Relaxed structures from a DFT study of interstitial Al in Al2O3 (R-3c)

They can include metastable forms and reference structures, such as a clean host or a free molecule. Learned potentials proposed many of the starting structures, and made any amorphous part.

A periodic cell (Al77O114, charge +3), relaxed in r2SCAN:
191
Lattice="4.7594 10.9914 -4.332 7.1392 -9.6175 -4.332 -11.8986 -1.3739 -4.332" pbc="T T T"
O -0.727 -1.494 -11.919
O 1.662 0.103 -11.91
O -0.933 1.359 -11.88
Al 0.008 -0.028 -11.077
Al 0.003 -2.756 -10.582
Al -2.399 1.352 -10.582
Al 2.407 1.368 -10.582
O -3.835 -4.127 -9.758
O -4.035 -1.265 -9.751
O 0.736 1.246 -9.779
O 5.491 1.26 -9.751
O -1.669 2.861 -9.779
O 0.932 4.136 -9.779
O -1.64 -5.37 -9.744
O 0.927 -4.122 -9.743
O -1.65 -2.859 -9.748
O 3.119 -2.867 -9.734
O 0.734 -1.269 -9.743
O 5.497 -1.268 -9.748
O -1.459 -0.015 -9.749
O 3.309 -0.003 -9.74
O -4.037 1.256 -9.74
O 3.121 2.865 -9.749
O -3.846 4.119 -9.743
O -1.663 5.392 -9.749
Al -0.001 2.747 -9.101
Al -4.756 -5.469 -8.882
Al 0.009 -5.49 -8.898
Al -2.387 -1.382 -8.913
Al 2.388 -1.375 -8.91
Al 7.142 -1.353 -8.909
Al -4.765 2.74 -8.91
Al 4.769 2.746 -8.913
Al -2.384 6.879 -8.913
Al -2.374 -4.114 -8.415
Al 2.362 -4.109 -8.418
Al -4.769 -0.006 -8.43
Al -0.004 -0.027 -8.446
Al 4.769 -0.005 -8.43
Al 9.522 -0.008 -8.417
Al -2.402 4.138 -8.446
Al 2.404 4.132 -8.446
Al -4.756 8.234 -8.415
Al -4.76 -8.244 -8.226
O -0.769 1.48 -7.655
O 1.482 2.716 -7.655
O -0.714 4.047 -7.655
O -0.915 -9.616 -7.585
O -0.724 -6.753 -7.587
O -3.301 -5.482 -7.578
O 1.466 -5.491 -7.58
O -5.495 -4.228 -7.585
O -0.726 -4.232 -7.576
O 4.065 -4.247 -7.583
O -3.111 -2.637 -7.58
O 1.653 -2.629 -7.578
O 6.403 -2.63 -7.574
O -5.688 -1.375 -7.585
O -0.926 -1.369 -7.57
O 3.833 -1.367 -7.575
O 8.595 -1.387 -7.593
O -3.121 -0.127 -7.583
O 1.633 -0.091 -7.565
O 6.413 -0.117 -7.585
O -5.481 1.485 -7.575
O 4.049 1.482 -7.583
O 8.787 1.477 -7.585
O 6.218 2.746 -7.58
O -3.276 2.752 -7.565
O -5.483 4.004 -7.578
O 4.027 4.004 -7.57
O 8.776 4.004 -7.578
O -7.869 5.596 -7.58
O -3.103 5.607 -7.57
O 1.641 5.582 -7.565
O -5.682 6.865 -7.576
O -0.93 6.887 -7.583
O -3.109 8.133 -7.58
O -3.092 -8.357 -7.548
O -5.496 -6.743 -7.548
Al -2.411 1.332 -6.781
Al 2.43 1.368 -6.781
Al -0.021 5.542 -6.781
Al -7.168 -6.864 -6.745
Al 2.366 -6.87 -6.735
Al -2.361 -6.849 -6.745
Al -0.004 -2.752 -6.743
Al -4.763 -2.74 -6.745
Al 4.758 -2.736 -6.73
Al 9.525 -2.737 -6.735
Al -7.129 1.368 -6.729
Al 7.133 1.367 -6.745
Al -4.761 5.5 -6.743
Al 4.764 5.494 -6.743
Al -2.372 9.616 -6.745
Al -0.001 2.747 -6.64
Al 2.374 -9.616 -6.253
Al -4.769 -5.469 -6.25
Al 0.005 -5.489 -6.25
Al -7.139 -1.379 -6.253
Al -2.387 -1.386 -6.261
Al 2.38 -1.386 -6.266
Al 7.142 -1.371 -6.253
Al 4.772 2.747 -6.261
Al -4.771 2.753 -6.266
Al -2.387 6.881 -6.261
Al 2.389 6.876 -6.266
Al 7.13 6.87 -6.25
Al 4.708 -5.49 -6.214
Al -9.489 2.789 -6.214
O 3.111 -8.127 -5.426
O 0.92 -6.869 -5.416
O -1.649 -5.6 -5.411
O 3.089 -5.605 -5.412
O -8.791 -4.012 -5.416
O -4.033 -4.003 -5.408
O 0.725 -4.006 -5.411
O 5.505 -4.031 -5.431
O 3.305 -2.755 -5.421
O -6.217 -2.744 -5.419
O -1.457 -2.735 -5.402
O -8.797 -1.486 -5.426
O -4.031 -1.475 -5.416
O 0.735 -1.492 -5.421
O 5.486 -1.493 -5.418
O -6.416 0.117 -5.418
O -1.654 0.143 -5.407
O 3.073 0.125 -5.412
O -8.624 1.369 -5.431
O -3.809 1.397 -5.412
O 5.672 1.369 -5.416
O 0.792 1.451 -5.396
O -6.419 2.636 -5.421
O 3.082 2.617 -5.407
O -1.519 2.71 -5.396
O 0.726 4.082 -5.396
O -4.04 4.231 -5.421
O 5.476 4.228 -5.402
O -1.429 5.482 -5.407
O 3.304 5.504 -5.421
O 0.734 6.721 -5.412
O 5.485 6.753 -5.411
O 3.112 8.362 -5.421
O 0.929 9.619 -5.418
O 5.656 -6.838 -5.341
O 7.907 -5.602 -5.341
Al -2.384 -4.114 -4.578
Al 2.369 -4.117 -4.566
Al -0.015 -0.086 -4.589
Al -4.78 -0.008 -4.577
Al 4.776 -0.014 -4.577
Al -2.447 4.177 -4.589
Al 2.461 4.152 -4.589
Al 4.759 8.232 -4.566
Al 4.734 -8.254 -4.55
Al -9.498 -0.017 -4.55
Al -0.001 2.747 -4.332
Al 2.369 -6.869 -4.083
Al -0.004 -2.77 -4.086
Al -4.761 -2.737 -4.098
Al 4.75 -2.747 -4.085
Al -2.462 1.343 -4.075
Al 2.446 1.318 -4.075
Al -7.134 1.381 -4.085
Al 4.779 5.503 -4.086
Al 0.014 5.581 -4.075
O 3.829 -4.12 -3.255
O -5.486 -1.258 -3.253
O 4.019 -1.255 -3.261
O -0.735 -1.226 -3.251
O 1.428 0.013 -3.257
O -5.477 1.267 -3.261
O -0.727 1.413 -3.268
O 1.518 2.785 -3.268
O -3.083 2.877 -3.257
O -0.793 4.044 -3.268
O 3.808 4.098 -3.251
O 1.653 5.352 -3.257
O 1.647 -5.382 -3.244
O -0.93 -4.124 -3.246
O -3.113 -2.867 -3.243
O 1.641 -2.854 -3.248
O -3.305 -0.009 -3.242
O 4.039 1.264 -3.242
Al -2.39 -1.381 -2.398
Al 2.386 -1.386 -2.403
Al -0.001 2.747 -2.023
Al 0.02 -0.047 -1.882
O 0.928 -1.392 -1.08
O -1.642 -0.087 -1.099
O 0.713 1.448 -1.009

A periodic cell (Al77O114, charge +1), relaxed in r2SCAN:
191
Lattice="4.7594 10.9914 -4.332 7.1392 -9.6175 -4.332 -11.8986 -1.3739 -4.332" pbc="T T T"
O -0.729 -1.486 -11.904
O 1.667 0.101 -11.88
O -0.936 1.358 -11.844
Al 0.01 -0.026 -11.055
Al -0.003 -2.752 -10.585
Al -2.392 1.359 -10.565
Al 2.398 1.371 -10.565
O 3.096 -2.843 -9.752
O -4.03 -1.267 -9.758
O 5.486 -1.252 -9.752
O 5.491 1.266 -9.758
O -1.646 -5.383 -9.739
O -3.842 -4.124 -9.746
O 0.916 -4.12 -9.741
O -1.652 -2.865 -9.747
O 0.728 -1.262 -9.733
O -1.459 -0.009 -9.73
O 3.303 0.003 -9.733
O -4.029 1.259 -9.733
O 0.732 1.255 -9.744
O -1.659 2.86 -9.744
O 3.117 2.863 -9.73
O -3.837 4.121 -9.733
O 0.926 4.128 -9.744
O -1.659 5.39 -9.73
Al -0.001 2.748 -9
Al -4.761 -5.468 -8.873
Al -0.002 -5.501 -8.901
Al -2.387 -1.387 -8.914
Al 2.382 -1.366 -8.899
Al 7.134 -1.346 -8.906
Al -4.754 2.742 -8.899
Al 4.774 2.748 -8.915
Al -2.388 6.882 -8.915
Al -2.377 -4.128 -8.418
Al 2.321 -4.094 -8.413
Al -4.766 -0.007 -8.432
Al -0.008 -0.018 -8.419
Al 4.768 -0.001 -8.432
Al 9.521 -0.009 -8.417
Al -2.392 4.137 -8.419
Al 2.398 4.125 -8.419
Al -4.767 8.243 -8.418
Al -4.76 -8.244 -8.167
O -0.917 -9.613 -7.573
O -0.729 -6.757 -7.572
O 1.445 -5.494 -7.577
O -5.496 -4.231 -7.573
O -0.73 -4.237 -7.575
O 3.915 -4.169 -7.561
O -3.115 -2.648 -7.583
O 1.622 -2.605 -7.579
O 6.395 -2.568 -7.584
O -5.667 -1.387 -7.591
O -0.932 -1.386 -7.587
O 3.82 -1.351 -7.573
O 8.597 -1.381 -7.582
O -3.129 -0.135 -7.603
O 6.413 -0.092 -7.591
O -5.461 1.488 -7.573
O -0.752 1.488 -7.604
O 4.06 1.48 -7.603
O 8.791 1.478 -7.572
O 1.466 2.727 -7.604
O 6.23 2.749 -7.583
O -5.447 4.019 -7.579
O -0.716 4.028 -7.604
O 4.045 4.008 -7.587
O -7.861 5.616 -7.577
O -3.115 5.621 -7.587
O -5.684 6.872 -7.575
O -0.933 6.898 -7.603
O -3.116 8.143 -7.583
O -3.089 -8.359 -7.512
O -5.496 -6.739 -7.512
O -3.302 -5.477 -7.548
O 1.63 -0.074 -7.545
O -3.26 2.747 -7.545
O 8.773 4.001 -7.548
O 1.628 5.571 -7.545
Al -2.405 1.306 -6.763
Al 2.45 1.386 -6.763
Al -0.047 5.551 -6.763
Al -7.167 -6.865 -6.723
Al 2.377 -6.862 -6.734
Al -2.363 -6.848 -6.723
Al -0.017 -2.75 -6.736
Al -4.766 -2.75 -6.744
Al 4.739 -2.731 -6.738
Al 9.526 -2.75 -6.734
Al -7.115 1.383 -6.738
Al 7.143 1.37 -6.744
Al -4.754 5.511 -6.736
Al 4.769 5.482 -6.736
Al -2.379 9.623 -6.744
Al -0.001 2.748 -6.492
Al 2.376 -9.621 -6.259
Al 0.004 -5.496 -6.253
Al 4.739 -5.462 -6.264
Al -7.136 -1.376 -6.258
Al -2.398 -1.411 -6.276
Al 2.362 -1.372 -6.25
Al 7.138 -1.37 -6.258
Al -9.48 2.748 -6.263
Al -4.75 2.762 -6.251
Al 4.799 2.751 -6.276
Al -2.403 6.903 -6.276
Al 2.386 6.854 -6.251
Al 7.136 6.873 -6.253
Al -4.767 -5.478 -6.233
O -1.684 0.086 -5.49
O 3.147 2.621 -5.49
O -1.464 5.537 -5.49
O 3.112 -8.135 -5.414
O 0.927 -6.868 -5.415
O -1.652 -5.608 -5.401
O 3.104 -5.603 -5.407
O -8.795 -4.007 -5.415
O -4.035 -4.01 -5.401
O 0.73 -4.016 -5.409
O 5.483 -3.998 -5.395
O -1.466 -2.767 -5.42
O -6.222 -2.747 -5.427
O 3.291 -2.731 -5.4
O -8.79 -1.481 -5.414
O -4.039 -1.492 -5.421
O 0.717 -1.496 -5.415
O 5.484 -1.48 -5.418
O -6.404 0.112 -5.418
O 3.088 0.125 -5.408
O -8.584 1.372 -5.395
O -3.816 1.384 -5.408
O 5.691 1.37 -5.42
O -6.391 2.637 -5.4
O -4.035 4.248 -5.415
O 5.508 4.236 -5.42
O 3.316 5.492 -5.415
O 0.727 6.734 -5.408
O 5.492 6.762 -5.409
O 3.098 8.338 -5.4
O 0.919 9.611 -5.418
O 5.633 -6.818 -5.271
O 7.936 -5.592 -5.271
O 0.808 1.465 -5.301
O -1.516 2.689 -5.301
O 0.706 4.09 -5.301
Al -2.388 -4.124 -4.567
Al 2.384 -4.12 -4.569
Al -0.084 -0.107 -4.563
Al -4.782 -0.019 -4.574
Al 4.786 -0.01 -4.574
Al 2.514 4.104 -4.563
Al -2.432 4.247 -4.563
Al 4.755 8.247 -4.569
Al 4.735 -8.259 -4.54
Al -9.494 -0.014 -4.54
Al 2.383 -6.863 -4.086
Al 0.004 -2.813 -4.081
Al -4.763 -2.739 -4.1
Al 4.75 -2.746 -4.085
Al -2.474 1.326 -4.064
Al 2.468 1.316 -4.064
Al -7.133 1.38 -4.085
Al 0 2.749 -4.091
Al 4.813 5.532 -4.081
Al 0.005 5.601 -4.065
O -5.508 -1.269 -3.259
O 4.024 -1.26 -3.251
O -3.354 -0.048 -3.252
O -0.907 0.95 -3.316
O 4.097 1.241 -3.252
O -5.484 1.267 -3.251
O 2.009 2.862 -3.317
O -1.104 4.431 -3.318
O 1.653 -5.383 -3.243
O -0.936 -4.163 -3.247
O 3.836 -4.122 -3.24
O -3.12 -2.885 -3.241
O 1.654 -2.871 -3.245
O -0.727 -1.394 -3.229
O 1.445 -0.001 -3.238
O -3.104 2.871 -3.238
O 3.95 4.189 -3.229
O 1.657 5.374 -3.238
Al -2.385 -1.4 -2.406
Al 2.374 -1.38 -2.402
Al -0.02 -0.035 -1.931
Al -0.001 2.747 -1.911
O 0.92 -1.38 -1.075
O -1.66 -0.123 -1.063
O 0.708 1.418 -0.939
